Relaxed structures from a DFT study of the reaction O-H* + Cu(acac)2 → O-Cu(acac)* + Hacac (first ligand exchange) on α-cristobalite SiO2(101) with 4.9 single silanols per nm²

They can include metastable forms and reference structures, such as a clean host or a free molecule. Learned potentials proposed many of the starting structures, and made any amorphous part.

A slab (C10CuH30O68Si32, net moment 1 μB), relaxed in r2SCAN+rVV10 with the first 40 atoms held:
141
Lattice="12.8567 0 0 -2.0524 12.6918 0 0 0 27.5" pbc="T T F"
H 7.08 2.814 6
H 3.353 5.987 6
H -0.375 9.16 6
H 8.755 12.333 6
H 1.73 0.184 6.474
H 10.859 3.357 6.474
H 7.132 6.53 6.474
H 3.405 9.703 6.474
O 5.86 1.102 7.332
O 2.133 4.275 7.332
O 11.262 7.448 7.332
O 7.535 10.621 7.332
Si 6.589 2.542 7.355
Si 2.862 5.715 7.355
Si -0.866 8.888 7.355
Si 8.264 12.061 7.355
Si 2.254 0.295 7.843
O 9.267 0.518 7.773
Si 11.383 3.467 7.843
O 5.539 3.691 7.773
Si 7.656 6.64 7.843
O 1.812 6.864 7.773
Si 3.929 9.813 7.843
O 10.941 10.037 7.773
O 0 2.816 7.898
O 9.129 5.989 7.898
O 5.402 9.162 7.898
O 1.675 12.335 7.898
Si 5.232 0.017 8.345
O 2.383 1.84 8.29
Si 1.505 3.19 8.345
O 11.512 5.013 8.29
Si 10.634 6.363 8.345
O 7.785 8.186 8.29
Si 6.907 9.536 8.345
O 4.058 11.358 8.29
O 7.806 2.577 8.414
O 4.078 5.75 8.414
O 0.351 8.923 8.414
O 9.481 12.096 8.414
Si 10.776 11.24 8.846
Si 9.106 1.719 8.851
O 10.407 2.676 8.863
Si 5.375 4.891 8.855
O 6.681 5.843 8.866
Si 1.652 8.07 8.856
O 2.957 9.019 8.864
O -0.773 12.188 8.866
O 5.273 0.633 9.834
O 1.551 3.829 9.824
O 10.628 6.985 9.84
O 6.959 10.157 9.826
O 8.925 1.137 10.344
O 10.531 10.673 10.336
O 5.155 4.321 10.352
O 1.46 7.546 10.375
O 0.099 2.127 11.195
Si 4.626 0.363 11.284
Si 0.877 3.546 11.255
O 9.181 5.341 11.292
Si 9.981 6.748 11.3
O 5.525 8.484 11.266
Si 6.293 9.912 11.266
O 1.791 11.637 11.251
O 3.592 1.563 11.606
O -0.158 4.736 11.592
O 5.268 11.124 11.551
O 8.99 7.966 11.678
Si 11.067 10.864 11.847
Si 9.402 1.346 11.877
Si 5.637 4.499 11.888
Si 1.922 7.713 11.919
O -0.33 10.201 11.984
O 10.881 0.742 12.116
O 7.106 3.87 12.088
O 3.402 7.108 12.141
Si 12.429 1.107 12.345
O 9.505 2.912 12.256
O 5.738 6.055 12.306
O -1.642 12.422 12.252
O 5.778 0.379 12.417
O 2.024 3.542 12.397
Si 8.638 4.27 12.388
O 11.163 6.723 12.408
Si 4.958 7.468 12.396
O 1.997 9.251 12.42
O 7.445 9.952 12.399
Si 1.175 10.648 12.379
Si -0.373 5.854 12.743
Si 5.062 12.212 12.738
O 8.364 0.55 12.82
Si 3.348 2.676 12.754
O 4.597 3.701 12.845
O 0.891 6.857 12.826
Si 8.774 9.119 12.803
O 10.053 10.106 12.85
O -0.205 1.823 13.799
O 5.255 8.194 13.818
O 1.242 11.483 13.766
O 8.74 4.888 13.883
H 0.701 1.786 14.138
O 4.853 11.435 14.14
H 3.275 0.994 14.22
O 3.032 1.931 14.168
H -0.52 4.151 14.178
O -0.633 5.11 14.171
H 9.609 5.153 14.202
H 5.236 10.552 14.218
O 8.606 8.513 14.296
H 3.232 5.654 14.441
H 7.751 8.11 14.485
H 4.683 8.004 14.595
H -1.039 9.244 14.614
H 1.193 10.991 14.613
C 2.917 5.734 15.486
H 2.108 5.024 15.649
C -0.855 8.931 15.647
C 2.487 7.143 15.754
O 3.427 8.017 15.764
H 11.432 8.022 15.824
C 0.615 8.73 15.84
H 0.437 6.615 15.869
C 1.134 7.438 15.907
O 1.322 9.8 15.871
H 5.281 1.624 15.995
H 3.778 5.478 16.106
Cu 3.215 9.885 16.217
H 7.644 10.384 16.238
H -1.215 9.735 16.291
O 5.066 9.883 16.611
O 2.953 11.72 16.589
C 3.875 12.529 16.93
C 5.507 1.276 17.007
C 5.73 10.905 16.998
C 7.196 10.658 17.197
C 5.202 12.179 17.198
H 6.281 1.91 17.431
H 7.932 0.273 17.498
H 4.588 1.363 17.586
H 7.71 11.529 17.596
H 7.334 9.807 17.866

A slab (C10CuH30O68Si32, net moment 1 μB), relaxed in r2SCAN+rVV10 with the first 40 atoms held:
141
Lattice="12.8567 0 0 -2.0524 12.6918 0 0 0 27.5" pbc="T T F"
H 7.08 2.814 6
H 3.353 5.987 6
H -0.375 9.16 6
H 8.755 12.333 6
H 1.73 0.184 6.474
H 10.859 3.357 6.474
H 7.132 6.53 6.474
H 3.405 9.703 6.474
O 5.86 1.102 7.332
O 2.133 4.275 7.332
O 11.262 7.448 7.332
O 7.535 10.621 7.332
Si 6.589 2.542 7.355
Si 2.862 5.715 7.355
Si -0.866 8.888 7.355
Si 8.264 12.061 7.355
Si 2.254 0.295 7.843
O 9.267 0.518 7.773
Si 11.383 3.467 7.843
O 5.539 3.691 7.773
Si 7.656 6.64 7.843
O 1.812 6.864 7.773
Si 3.929 9.813 7.843
O 10.941 10.037 7.773
O 0 2.816 7.898
O 9.129 5.989 7.898
O 5.402 9.162 7.898
O 1.675 12.335 7.898
Si 5.232 0.017 8.345
O 2.383 1.84 8.29
Si 1.505 3.19 8.345
O 11.512 5.013 8.29
Si 10.634 6.363 8.345
O 7.785 8.186 8.29
Si 6.907 9.536 8.345
O 4.058 11.358 8.29
O 7.806 2.577 8.414
O 4.078 5.75 8.414
O 0.351 8.923 8.414
O 9.481 12.096 8.414
Si 10.777 11.24 8.846
Si 9.105 1.718 8.851
O 10.407 2.675 8.864
Si 5.376 4.891 8.859
O 6.682 5.844 8.865
Si 1.649 8.068 8.853
O 2.956 9.016 8.865
O -0.773 12.19 8.865
O 5.306 0.671 9.812
O 1.535 3.819 9.83
O 10.644 6.977 9.839
O 6.931 10.156 9.833
O 8.92 1.128 10.342
O 10.544 10.673 10.338
O 5.169 4.34 10.367
O 1.431 7.532 10.363
O 1.838 11.616 11.13
Si 4.645 0.358 11.243
O 0.107 2.127 11.244
Si 0.895 3.541 11.28
O 9.244 5.296 11.302
Si 10.014 6.721 11.302
O 5.556 8.439 11.281
Si 6.315 9.873 11.293
O 3.586 1.53 11.576
O -0.117 4.743 11.646
O 8.999 7.92 11.666
O 5.261 11.036 11.667
Si 11.101 10.846 11.844
Si 9.413 1.304 11.875
Si 5.654 4.479 11.908
Si 1.944 7.695 11.889
O -0.276 10.217 11.945
O 3.416 7.066 12.047
O 10.895 0.701 12.089
O 7.135 3.866 12.088
O 9.51 2.863 12.284
Si 1.244 10.638 12.28
O -1.623 12.4 12.273
O 5.795 0.373 12.377
Si 12.434 1.079 12.368
O 2.066 3.533 12.395
Si 8.672 4.24 12.396
O 5.74 6.022 12.383
O 11.197 6.735 12.405
Si 4.951 7.428 12.399
O 2.068 9.247 12.355
O 7.493 9.91 12.398
Si 3.367 2.634 12.742
O 8.385 0.489 12.816
O 4.642 3.626 12.845
Si -0.341 5.88 12.776
Si 8.821 9.074 12.796
O 10.107 10.053 12.836
Si 5.05 12.19 12.783
O 0.921 6.891 12.851
O 1.379 11.502 13.652
O -0.24 1.756 13.842
O 8.776 4.861 13.892
O 5.155 8.071 13.88
H 4.978 9.01 14.022
H 3.243 0.895 14.094
O 3.05 1.845 14.13
H 9.649 5.113 14.213
O -0.626 5.183 14.219
O 4.81 11.441 14.197
H 0.618 1.625 14.265
H -0.406 4.248 14.301
O 8.684 8.454 14.286
H 6.788 2.023 14.351
H 1.788 11.086 14.433
H 7.879 7.962 14.474
H 4.288 11.904 14.883
H 2.733 8.265 15.114
C 6.991 1.897 15.42
H 10.211 11.457 15.421
H 7.727 1.1 15.524
H 7.402 2.835 15.787
H 1.35 7.401 15.826
H 10.175 9.744 15.887
O 5.314 0.32 15.961
C 2.038 8.233 15.956
H -0.603 8.667 15.976
C 5.709 1.538 16.104
C 1.326 9.544 16.076
C -0.061 9.594 16.095
O 2.101 10.58 16.116
C 10.551 10.727 16.157
C -0.811 10.779 16.236
O -0.318 11.927 16.452
Cu 1.534 12.368 16.531
C 5.022 2.524 16.803
H 5.475 3.503 16.851
H 2.643 8.076 16.852
H 10.138 11.032 17.121
O 3.091 1.282 17.396
C 3.763 2.358 17.392
H 2.215 3.802 17.474
C 3.097 3.527 18.058
H 3.755 4.388 18.138
H 2.745 3.231 19.047

A slab (C10CuH30O68Si32, net moment 1 μB), relaxed in r2SCAN+rVV10 with the first 40 atoms held:
141
Lattice="12.8567 0 0 -2.0524 12.6918 0 0 0 27.5" pbc="T T F"
H 7.08 2.814 6
H 3.353 5.987 6
H -0.375 9.16 6
H 8.755 12.333 6
H 1.73 0.184 6.474
H 10.859 3.357 6.474
H 7.132 6.53 6.474
H 3.405 9.703 6.474
O 5.86 1.102 7.332
O 2.133 4.275 7.332
O 11.262 7.448 7.332
O 7.535 10.621 7.332
Si 6.589 2.542 7.355
Si 2.862 5.715 7.355
Si -0.866 8.888 7.355
Si 8.264 12.061 7.355
Si 2.254 0.294 7.843
O 9.266 0.518 7.774
Si 11.383 3.467 7.843
O 5.539 3.691 7.774
Si 7.656 6.64 7.843
O 1.812 6.864 7.774
Si 3.929 9.813 7.843
O 10.942 10.037 7.774
O 0 2.816 7.898
O 9.129 5.989 7.898
O 5.402 9.162 7.898
O 1.675 12.335 7.898
Si 5.232 0.017 8.345
O 2.383 1.84 8.29
Si 1.505 3.19 8.345
O 11.512 5.013 8.29
Si 10.634 6.363 8.345
O 7.785 8.186 8.29
Si 6.907 9.536 8.345
O 4.058 11.358 8.29
O 7.806 2.577 8.414
O 4.078 5.75 8.414
O 0.351 8.923 8.414
O 9.48 12.096 8.414
Si 10.776 11.239 8.846
Si 9.109 1.719 8.853
O 10.407 2.679 8.864
Si 5.378 4.894 8.856
O 6.682 5.846 8.864
Si 1.648 8.065 8.851
O 2.954 9.017 8.865
O -0.774 12.19 8.865
O 5.239 0.638 9.845
O 1.523 3.847 9.811
O 10.636 6.996 9.832
O 6.983 10.157 9.821
O 1.431 7.494 10.347
O 10.539 10.661 10.332
O 8.952 1.138 10.354
O 5.189 4.353 10.37
O 0.105 2.137 11.221
Si 0.867 3.567 11.249
O 5.499 8.504 11.246
Si 4.621 0.376 11.319
O 9.228 5.339 11.299
Si 10.001 6.764 11.295
Si 6.301 9.913 11.251
O 1.776 11.655 11.265
O 5.277 11.132 11.503
O -0.17 4.751 11.607
O 3.615 1.578 11.72
O 8.989 7.965 11.663
Si 11.083 10.845 11.842
Si 9.427 1.34 11.89
Si 5.671 4.543 11.905
Si 1.94 7.665 11.874
O 3.419 7.05 12.044
O -0.317 10.17 11.977
O 7.138 3.914 12.131
O 10.905 0.747 12.163
O -1.62 12.406 12.234
O 9.512 2.903 12.28
O 2.041 3.591 12.349
O 5.78 6.097 12.345
O 2.049 9.217 12.312
Si 1.2 10.596 12.344
O 5.8 0.343 12.432
Si 12.465 1.097 12.366
Si 8.682 4.282 12.404
O 11.187 6.771 12.398
Si 4.942 7.478 12.375
O 7.443 9.937 12.392
Si 5.092 12.179 12.721
O 8.381 0.533 12.824
Si 3.353 2.758 12.801
Si -0.369 5.882 12.751
O 0.922 6.854 12.838
Si 8.78 9.113 12.796
O 10.055 10.104 12.843
O 4.635 3.745 12.857
O -0.131 1.768 13.834
O 5.143 8.141 13.848
O 1.332 11.337 13.772
O 8.839 4.908 13.897
H 5.038 9.102 13.945
O 4.999 11.233 14.036
H 0.795 1.807 14.124
O -0.698 5.17 14.179
H 9.721 5.2 14.159
O 2.932 2.2 14.258
H -0.391 4.264 14.294
O 8.617 8.495 14.282
H 7.772 8.076 14.472
H 1.136 10.857 14.59
H 5.061 11.64 14.92
H 3.584 2.087 14.974
H 9.478 0.124 15.235
H 6.351 4.939 15.255
H 4.628 4.476 15.362
H 9.847 1.849 15.472
H -1.244 12.432 15.625
H 8.057 3.357 15.658
H 3.251 8.523 15.702
C 7.345 2.565 15.835
C 5.613 4.363 15.811
C 9.297 0.995 15.865
C 5.995 2.917 15.892
C 7.826 1.264 15.952
O 5.03 2.087 16.051
O 7.091 0.231 16.157
Cu 5.188 0.208 16.363
O 3.306 0.212 16.622
C 2.728 8.747 16.636
C 2.335 10.194 16.64
O 3.3 11.02 16.595
C -0.964 12.141 16.642
H 1.872 8.084 16.736
H 0.245 9.755 16.714
C 0.977 10.549 16.663
C 0.511 11.875 16.662
H 5.566 4.759 16.83
H 9.671 0.759 16.865
H -1.549 11.268 16.924
H 0.857 0.291 17.294
H 3.437 8.564 17.445

A slab (C5CuH22O66Si32, net moment 1 μB), relaxed in r2SCAN+rVV10 with the first 40 atoms held:
126
Lattice="12.8567 0 0 -2.0524 12.6918 0 0 0 27.5" pbc="T T F"
H 7.08 2.814 6
H 3.353 5.987 6
H -0.375 9.16 6
H 8.755 12.333 6
H 1.73 0.184 6.474
H 10.859 3.357 6.474
H 7.132 6.53 6.474
H 3.405 9.703 6.474
O 5.86 1.102 7.332
O 2.133 4.275 7.332
O 11.262 7.448 7.332
O 7.535 10.621 7.332
Si 6.589 2.542 7.355
Si 2.862 5.715 7.355
Si -0.866 8.888 7.355
Si 8.264 12.061 7.355
Si 2.254 0.295 7.843
O 9.267 0.518 7.773
Si 11.383 3.467 7.843
O 5.539 3.691 7.773
Si 7.656 6.64 7.843
O 1.812 6.864 7.773
Si 3.929 9.813 7.843
O 10.941 10.037 7.773
O 0 2.816 7.898
O 9.129 5.989 7.898
O 5.402 9.162 7.898
O 1.675 12.335 7.898
Si 5.232 0.017 8.345
O 2.383 1.84 8.29
Si 1.505 3.19 8.345
O 11.512 5.013 8.29
Si 10.634 6.363 8.345
O 7.785 8.186 8.29
Si 6.907 9.536 8.345
O 4.058 11.358 8.29
O 7.806 2.577 8.414
O 4.078 5.75 8.414
O 0.351 8.923 8.414
O 9.481 12.096 8.414
Si 9.1 1.717 8.849
Si 10.778 11.241 8.846
O 10.407 2.669 8.865
Si 5.379 4.892 8.852
O 6.68 5.849 8.864
Si 1.65 8.067 8.858
O 2.956 9.017 8.863
O -0.773 12.191 8.866
O 5.285 0.662 9.819
O 1.545 3.799 9.841
O 10.649 6.989 9.834
O 6.936 10.171 9.825
O 8.875 1.122 10.334
O 5.194 4.32 10.349
O 10.555 10.683 10.346
O 1.445 7.53 10.368
O 1.849 11.63 11.216
Si 4.63 0.381 11.26
O 0.085 2.142 11.26
Si 0.901 3.542 11.295
O 9.254 5.307 11.287
Si 10.016 6.735 11.295
O 5.507 8.506 11.276
Si 6.298 9.919 11.279
O 3.591 1.569 11.593
O -0.103 4.76 11.635
O 8.994 7.935 11.649
O 5.277 11.12 11.626
Si 9.411 1.3 11.849
Si 5.688 4.502 11.881
Si 1.951 7.708 11.9
Si 11.097 10.849 11.857
O 10.88 0.646 11.995
O -0.28 10.234 12.003
O 7.162 3.881 12.092
O 3.425 7.073 12.069
O 9.546 2.86 12.237
O 5.792 6.062 12.292
O 2.074 9.257 12.35
O -1.645 12.403 12.322
O 5.792 0.424 12.389
Si 12.393 1.084 12.355
O 2.051 3.52 12.433
Si 8.707 4.236 12.382
O 11.199 6.757 12.399
Si 4.965 7.441 12.377
O 7.478 9.938 12.384
Si 1.249 10.655 12.378
Si 3.394 2.679 12.761
O 4.646 3.701 12.818
Si -0.34 5.894 12.766
Si 8.796 9.084 12.779
O 10.088 10.058 12.846
Si 5.053 12.249 12.766
O 8.402 0.52 12.85
O 0.925 6.896 12.854
O 12.519 1.799 13.808
O 1.37 11.432 13.783
O 8.867 4.843 13.879
O 5.24 8.032 13.871
H 5.011 8.95 14.052
O 3.195 1.919 14.187
H 9.768 4.986 14.191
O -0.673 5.178 14.193
O 4.796 11.523 14.204
H 3.687 1.092 14.254
H -0.337 4.282 14.312
O 8.616 8.447 14.258
H 7.81 7.936 14.395
H -0.055 1.211 14.532
H 3.865 11.482 14.452
Cu -0.163 11.582 14.749
H 10.579 0.093 15.296
H 10.808 7.558 15.309
O -0.461 9.846 15.389
O -1.663 12.377 15.451
C 11.308 9.495 15.951
C 10.218 11.714 15.986
C 11.186 8.029 16.221
C 10.251 10.359 16.273
C 8.987 12.519 16.253
H -0.694 7.603 16.441
H 9.367 9.918 16.708
H 11.301 0.76 16.754
H 8.261 11.967 16.844
H 10.479 7.824 17.022

A slab (C5CuH22O66Si32, net moment 1 μB), relaxed in r2SCAN+rVV10 with the first 40 atoms held:
126
Lattice="12.8567 0 0 -2.0524 12.6918 0 0 0 27.5" pbc="T T F"
H 7.08 2.814 6
H 3.353 5.987 6
H -0.375 9.16 6
H 8.755 12.333 6
H 1.73 0.184 6.474
H 10.859 3.357 6.474
H 7.132 6.53 6.474
H 3.405 9.703 6.474
O 5.86 1.102 7.332
O 2.133 4.275 7.332
O 11.262 7.448 7.332
O 7.535 10.621 7.332
Si 6.589 2.542 7.355
Si 2.862 5.715 7.355
Si -0.866 8.888 7.355
Si 8.264 12.061 7.355
Si 2.254 0.295 7.843
O 9.267 0.518 7.773
Si 11.383 3.467 7.843
O 5.539 3.691 7.773
Si 7.656 6.64 7.843
O 1.812 6.864 7.773
Si 3.929 9.813 7.843
O 10.941 10.037 7.773
O 0 2.816 7.898
O 9.129 5.989 7.898
O 5.402 9.162 7.898
O 1.675 12.335 7.898
Si 5.232 0.017 8.345
O 2.383 1.84 8.29
Si 1.505 3.19 8.345
O 11.512 5.013 8.29
Si 10.634 6.363 8.345
O 7.785 8.186 8.29
Si 6.907 9.536 8.345
O 4.058 11.358 8.29
O 7.806 2.577 8.414
O 4.078 5.75 8.414
O 0.351 8.923 8.414
O 9.481 12.096 8.414
Si 9.102 1.72 8.846
Si 10.774 11.239 8.845
O 10.41 2.67 8.865
Si 5.379 4.892 8.852
O 6.681 5.849 8.863
Si 1.649 8.067 8.861
O 2.956 9.016 8.862
O -0.774 12.187 8.868
O 5.283 0.628 9.835
O 1.546 3.796 9.842
O 10.691 7.003 9.821
O 6.926 10.163 9.833
O 8.874 1.153 10.339
O 5.202 4.315 10.349
O 10.507 10.675 10.335
O 1.447 7.534 10.374
O 9.258 5.283 11.186
Si 10.023 6.708 11.25
Si 4.639 0.353 11.287
O 0.128 2.106 11.266
Si 0.92 3.521 11.301
O 5.5 8.491 11.267
Si 6.284 9.906 11.289
O 1.816 11.624 11.257
O 3.62 1.563 11.612
O -0.108 4.72 11.646
O 8.979 7.891 11.587
O 5.282 11.112 11.661
Si 11.051 10.807 11.846
Si 9.414 1.333 11.85
Si 5.688 4.513 11.881
Si 1.926 7.713 11.916
O -0.329 10.184 11.944
O 10.877 0.668 11.986
O 7.173 3.915 12.106
O 3.4 7.087 12.107
O 9.56 2.891 12.263
Si 8.722 4.269 12.34
O 5.783 6.076 12.276
O -1.689 12.353 12.337
O 5.794 0.374 12.422
Si 12.399 1.064 12.357
O 2.075 3.518 12.432
O 11.17 6.715 12.389
Si 4.942 7.45 12.386
O 2.02 9.256 12.383
O 7.468 9.893 12.398
Si 1.173 10.643 12.39
Si 8.769 9.004 12.743
O 8.398 0.573 12.845
Si 3.415 2.673 12.778
O 4.66 3.708 12.827
Si -0.357 5.866 12.759
O 0.895 6.877 12.849
O 10.051 9.993 12.834
Si 5.088 12.249 12.804
O 12.532 1.782 13.807
O 8.949 4.998 13.789
O 1.182 11.413 13.799
O 5.093 8.111 13.864
H 9.857 4.956 14.122
H 8.616 7.284 14.149
O 3.22 1.93 14.207
O -0.719 5.163 14.189
H 5.99 8.25 14.188
O 8.478 8.241 14.156
H 3.599 1.044 14.255
H -0.331 4.294 14.348
O 5.003 11.606 14.287
H 4.393 10.874 14.415
H -0.145 1.167 14.541
Cu -0.35 11.482 14.764
H 8.266 12.54 14.986
O -1.882 12.288 15.406
H 11.166 7.378 15.454
O -0.666 9.775 15.469
C 9.961 11.632 15.866
C 11.074 9.43 15.978
C 8.695 12.418 15.987
C 9.984 10.283 16.193
C 10.98 7.982 16.345
H 10.95 0.723 16.378
H 9.075 9.845 16.574
H 7.958 11.913 16.606
H 10.01 7.731 16.766
H -1.085 7.741 17.056

A slab (C5CuH22O66Si32, net moment 1 μB), relaxed in r2SCAN+rVV10 with the first 40 atoms held:
126
Lattice="12.8567 0 0 -2.0524 12.6918 0 0 0 27.5" pbc="T T F"
H 7.08 2.814 6
H 3.353 5.987 6
H -0.375 9.16 6
H 8.755 12.333 6
H 1.73 0.184 6.474
H 10.859 3.357 6.474
H 7.132 6.53 6.474
H 3.405 9.703 6.474
O 5.86 1.102 7.332
O 2.133 4.275 7.332
O 11.262 7.448 7.332
O 7.535 10.621 7.332
Si 6.589 2.542 7.355
Si 2.862 5.715 7.355
Si -0.866 8.888 7.355
Si 8.264 12.061 7.355
Si 2.254 0.295 7.843
O 9.267 0.518 7.773
Si 11.383 3.467 7.843
O 5.539 3.691 7.773
Si 7.656 6.64 7.843
O 1.812 6.864 7.773
Si 3.929 9.813 7.843
O 10.941 10.037 7.773
O 0 2.816 7.898
O 9.129 5.989 7.898
O 5.402 9.162 7.898
O 1.675 12.335 7.898
Si 5.232 0.017 8.345
O 2.383 1.84 8.29
Si 1.505 3.19 8.345
O 11.512 5.013 8.29
Si 10.634 6.363 8.345
O 7.785 8.186 8.29
Si 6.907 9.536 8.345
O 4.058 11.358 8.29
O 7.806 2.577 8.414
O 4.078 5.75 8.414
O 0.351 8.923 8.414
O 9.481 12.096 8.414
Si 9.102 1.72 8.846
Si 10.775 11.24 8.846
O 10.409 2.67 8.865
Si 5.379 4.892 8.852
O 6.681 5.848 8.863
Si 1.649 8.067 8.86
O 2.956 9.016 8.863
O -0.774 12.187 8.868
O 5.283 0.632 9.833
O 1.545 3.794 9.843
O 10.691 7.004 9.821
O 6.924 10.163 9.833
O 8.876 1.154 10.34
O 5.202 4.313 10.348
O 10.51 10.679 10.338
O 1.447 7.528 10.371
O 9.264 5.277 11.185
Si 10.024 6.705 11.25
O 1.824 11.618 11.247
Si 4.639 0.351 11.284
O 0.132 2.098 11.269
Si 0.92 3.516 11.302
O 5.505 8.487 11.271
Si 6.286 9.905 11.291
O 3.616 1.557 11.614
O -0.111 4.712 11.649
O 8.977 7.884 11.59
O 5.282 11.109 11.665
Si 11.055 10.805 11.849
Si 9.416 1.33 11.851
Si 5.691 4.509 11.879
Si 1.929 7.706 11.912
O -0.322 10.187 11.947
O 10.879 0.665 11.987
O 7.177 3.911 12.102
O 3.403 7.078 12.1
O 9.563 2.887 12.268
Si 8.726 4.266 12.339
O 5.787 6.07 12.276
O 5.794 0.375 12.419
Si 12.399 1.061 12.362
O 2.076 3.516 12.433
O 11.173 6.714 12.389
Si 4.943 7.445 12.386
O 2.025 9.249 12.374
O 7.472 9.895 12.396
Si 1.184 10.639 12.384
O -1.689 12.349 12.352
Si 8.771 9.001 12.743
O 8.399 0.57 12.846
Si 3.416 2.67 12.776
O 4.665 3.701 12.824
Si -0.356 5.862 12.759
O 0.899 6.87 12.845
O 10.058 9.983 12.834
Si 5.087 12.249 12.806
O 12.528 1.784 13.81
O 8.949 4.999 13.787
O 1.211 11.407 13.793
O 5.086 8.1 13.866
H 9.856 4.958 14.123
O 3.214 1.933 14.208
O -0.719 5.163 14.191
H 8.614 7.285 14.15
O 8.477 8.242 14.157
H 5.98 8.256 14.19
H 3.656 1.079 14.284
O 4.994 11.614 14.291
H -0.332 4.294 14.351
H 4.351 10.913 14.428
H -0.123 1.181 14.547
Cu -0.32 11.515 14.752
H 10.392 0.014 15.139
H 11.225 7.402 15.379
O -0.652 9.789 15.406
O -1.83 12.324 15.437
C 11.095 9.448 15.929
C 10.017 11.672 15.914
C 8.779 12.485 16.117
C 10.023 10.313 16.192
C 10.985 7.993 16.265
H 11.078 0.747 16.586
H 9.995 7.732 16.628
H 9.118 9.88 16.591
H 8.037 11.956 16.709
H -1.121 7.743 17.019

A slab (C5CuH22O66Si32, net moment 1 μB), relaxed in r2SCAN+rVV10 with the first 40 atoms held:
126
Lattice="12.8567 0 0 -2.0524 12.6918 0 0 0 27.5" pbc="T T F"
H 7.08 2.814 6
H 3.353 5.987 6
H -0.375 9.16 6
H 8.755 12.333 6
H 1.73 0.184 6.474
H 10.859 3.357 6.474
H 7.132 6.53 6.474
H 3.405 9.703 6.474
O 5.86 1.102 7.332
O 2.133 4.275 7.332
O 11.262 7.448 7.332
O 7.535 10.621 7.332
Si 6.589 2.542 7.355
Si 2.862 5.715 7.355
Si -0.866 8.888 7.355
Si 8.264 12.061 7.355
Si 2.254 0.294 7.843
O 9.266 0.518 7.774
Si 11.383 3.467 7.843
O 5.539 3.691 7.774
Si 7.656 6.64 7.843
O 1.812 6.864 7.774
Si 3.929 9.813 7.843
O 10.942 10.037 7.774
O 0 2.816 7.898
O 9.129 5.989 7.898
O 5.402 9.162 7.898
O 1.675 12.335 7.898
Si 5.232 0.017 8.345
O 2.383 1.84 8.29
Si 1.505 3.19 8.345
O 11.512 5.013 8.29
Si 10.634 6.363 8.345
O 7.785 8.186 8.29
Si 6.907 9.536 8.345
O 4.058 11.358 8.29
O 7.806 2.577 8.414
O 4.078 5.75 8.414
O 0.351 8.923 8.414
O 9.48 12.096 8.414
Si 9.108 1.719 8.853
O 10.407 2.677 8.865
Si 5.379 4.894 8.853
O 6.681 5.849 8.863
Si 1.65 8.065 8.855
O 2.953 9.019 8.862
Si 10.777 11.237 8.853
O -0.776 12.192 8.864
O 5.212 0.631 9.842
O 1.521 3.846 9.815
O 10.651 7.007 9.823
O 6.958 10.183 9.816
O 10.555 10.662 10.344
O 8.932 1.149 10.357
O 5.207 4.338 10.362
O 1.463 7.486 10.351
O 0.075 2.184 11.241
O 5.429 8.565 11.209
Si 6.25 9.961 11.237
Si 4.567 0.444 11.314
Si 0.84 3.612 11.251
O 9.173 5.373 11.251
Si 9.971 6.784 11.262
O 1.7 11.747 11.381
O 5.256 11.198 11.523
O 3.608 1.702 11.648
O -0.192 4.814 11.57
O 8.956 7.997 11.586
Si 9.404 1.376 11.891
Si 5.661 4.589 11.896
Si 1.917 7.725 11.89
Si 11.055 10.866 11.873
O -0.35 10.216 12.078
O 10.875 0.783 12.167
O 7.12 3.967 12.199
O 5.79 6.162 12.244
O 3.393 7.118 12.155
O -1.671 12.435 12.237
O 9.495 2.946 12.252
O 2.03 9.284 12.257
O 5.773 0.465 12.404
Si 12.435 1.132 12.379
O 1.997 3.666 12.376
Si 8.678 4.329 12.391
O 11.123 6.796 12.398
Si 4.934 7.527 12.357
O 7.383 9.965 12.392
Si 1.168 10.649 12.473
Si -0.406 5.929 12.729
Si 8.718 9.115 12.736
Si 5.038 12.279 12.707
O 8.35 0.594 12.843
Si 3.328 2.837 12.774
O 0.866 6.92 12.829
O 9.981 10.115 12.833
O 4.595 3.847 12.857
O -0.162 1.803 13.843
O 5.184 8.241 13.81
O 8.939 4.99 13.862
O 1.283 11.188 13.961
H 9.865 4.985 14.148
O -0.758 5.186 14.139
H 6.099 8.198 14.126
O 8.362 8.38 14.15
H 5.009 10.524 14.103
O 4.781 11.465 14.104
H 0.753 1.767 14.159
O 2.961 2.202 14.215
H -0.361 4.321 14.291
H 8.751 7.512 14.303
H 3.646 1.655 14.654
H 6.559 2.739 14.771
Cu 2.525 11.565 15.2
O 4.893 0.733 15.373
C 6.18 2.651 15.794
H 5.268 3.249 15.838
C 5.865 1.213 16.06
H 6.921 3.045 16.484
O 3.494 11.066 16.689
C 6.612 0.477 16.976
C 4.354 11.813 17.258
H 7.404 0.987 17.504
H 5.887 10.452 17.778
C 5.2 11.13 18.289
H 4.569 10.521 18.936
H 5.775 11.836 18.882
